Relaxed structures from a DFT study of Zr on Sc's site in Sc2O3 (Ia-3)

They can include metastable forms and reference structures, such as a clean host or a free molecule. Learned potentials proposed many of the starting structures, and made any amorphous part.

A periodic cell (O96Sc63Zr, charge -1), relaxed in r2SCAN:
160
Lattice="0 9.8338 9.8338 -9.8338 -9.8338 0 0 -9.8338 9.8338" pbc="T T T"
O -1.509 -1.189 1.051
O -3.844 -3.432 1.155
O -6.089 -5.984 1.521
Sc -2.423 -2.51 2.45
Sc -7.377 -7.377 2.461
Sc -4.563 -4.929 2.451
Sc -0.34 -0.003 2.457
O -3.774 -1.237 3.282
O -8.64 -8.771 3.394
O -6.088 -3.847 3.395
O -5.98 -8.314 3.749
O -3.855 -6.452 3.747
O -1.09 -1.517 3.734
O -8.31 -6.082 3.846
O -3.394 -3.793 3.851
O -1.436 1.166 3.865
Sc -9.832 -7.37 4.572
Sc -4.908 -2.502 4.561
Sc -2.616 -0.267 4.79
Sc -7.377 -9.482 4.919
Sc -2.46 -5.283 4.921
Sc -7.384 -4.564 4.912
Sc -4.92 -7.38 5.27
Sc -0.03 -2.428 5.269
O -8.309 -10.999 5.985
O -3.397 -8.667 5.978
O -6.438 -6.088 5.977
O -1.524 -3.754 5.98
O -8.762 -8.315 6.093
O -1.068 -6.437 6.088
O -5.989 -3.406 6.082
O -3.866 -1.519 6.056
O -3.304 1.149 6.126
O -1.055 3.411 6.101
O -8.673 -13.674 6.438
O -6.084 -8.769 6.437
O -3.752 -5.988 6.436
O -8.663 -3.844 6.435
O -1.156 -1.079 6.465
Sc -2.445 -2.436 7.347
Sc -7.376 -12.296 7.375
Sc -9.493 -9.845 7.374
Sc -4.564 -9.837 7.373
Sc -7.38 -7.382 7.372
Sc -2.459 -7.375 7.373
Sc -5.269 -4.915 7.37
Sc -0.35 -4.912 7.378
Sc -7.37 -2.453 7.371
Sc -4.547 -0.002 7.384
Sc -2.455 2.473 7.404
Sc -0.349 4.919 7.373
O -8.666 -15.818 8.321
O -6.081 -10.901 8.32
O -1.165 -8.764 8.303
O -8.66 -5.984 8.305
O -3.751 -3.853 8.312
O -6.084 -1.072 8.317
O -1.154 1.07 8.344
O -3.851 -8.309 8.638
O -8.755 -11.353 8.677
O -5.986 -6.428 8.652
O -1.068 -3.401 8.666
O -8.764 -1.522 8.659
O -3.849 1.52 8.703
O -1.068 6.443 8.655
O -6.436 -13.589 8.761
O -3.396 -11.008 8.757
O -8.292 -8.661 8.784
O -1.521 -6.091 8.767
O -6.439 -3.744 8.759
O -3.395 -1.171 8.764
O -1.496 3.758 8.786
Sc -4.918 -12.3 9.488
Sc -9.832 -7.379 9.48
Sc -0.006 -7.38 9.497
Sc -4.91 -2.46 9.475
Sc -7.376 -15.103 9.83
Sc -2.435 -9.493 9.811
Sc -7.384 -5.255 9.823
Sc -2.465 -4.577 9.837
Sc -7.371 -0.352 9.832
Sc -2.456 0.353 9.837
Sc -2.462 5.263 9.819
Sc -7.355 -10.19 9.85
Sc -4.916 -7.346 10.151
Sc -9.829 -2.459 10.175
Sc 0 -2.461 10.184
Sc -4.919 2.453 10.194
O -8.314 -13.58 10.905
O -6.419 -8.652 10.94
O -3.427 -6.096 10.896
O -8.31 -3.74 10.898
O -1.517 -1.172 10.898
O -6.437 1.167 10.903
O -3.398 3.737 10.899
O -8.77 -16.27 11.008
O -5.972 -11.365 11.011
O -1.075 -8.341 11.005
O -8.797 -6.406 10.989
O -3.845 -3.391 10.997
O -5.979 -1.521 11.002
O -1.066 1.52 11.011
O -3.756 -8.794 11.253
O -6.11 -5.967 11.333
O -8.658 -1.067 11.344
O -1.157 5.957 11.323
O -8.66 -10.898 11.361
O -1.172 -3.852 11.353
O -3.748 1.061 11.365
Sc -9.499 -14.761 12.3
Sc -7.363 -12.285 12.275
Sc -7.438 -7.339 12.269
Sc -9.488 -4.9 12.297
Sc -4.573 -4.91 12.285
Sc -7.378 -2.458 12.297
Sc -2.462 -2.459 12.29
Sc -5.272 -0.002 12.294
Sc -0.363 -0.002 12.294
Sc -2.463 2.454 12.292
Sc -2.548 -7.468 12.395
Zr -5.184 -9.685 12.47
O -8.708 -8.76 13.229
O -6.092 -3.844 13.23
O -3.75 -1.062 13.229
O -1.179 3.851 13.23
O -1.177 -5.989 13.252
O -8.766 -13.227 13.582
O -6.147 -8.209 13.6
O -3.871 -6.351 13.581
O -8.777 -3.383 13.578
O -1.07 -1.519 13.583
O -6.416 -10.959 13.706
O -8.347 -6.071 13.678
O -3.395 -3.721 13.684
O -6.437 -1.166 13.683
O -1.535 1.168 13.687
Sc -4.921 -2.459 14.395
Sc -0.017 2.464 14.395
Sc -7.418 -9.453 14.782
Sc -2.461 -5.257 14.751
Sc -7.376 -4.571 14.762
Sc -2.464 -0.355 14.751
Sc -4.794 -7.522 15.029
Sc -0.004 -2.457 15.102
O -8.321 -10.998 15.818
O -6.465 -6.076 15.827
O -1.515 -3.739 15.814
O -8.776 -8.308 15.926
O -5.984 -3.393 15.916
O -3.852 -1.518 15.915
O -6.07 -8.783 16.263
O -3.737 -6.002 16.265
O -1.17 -1.063 16.27
Sc -9.481 -9.83 17.217
Sc -7.35 -7.359 17.193
Sc -5.269 -4.947 17.178
Sc -2.465 -2.463 17.206
O -3.746 -3.858 18.133
O -5.981 -6.441 18.503
O -8.317 -8.667 18.604
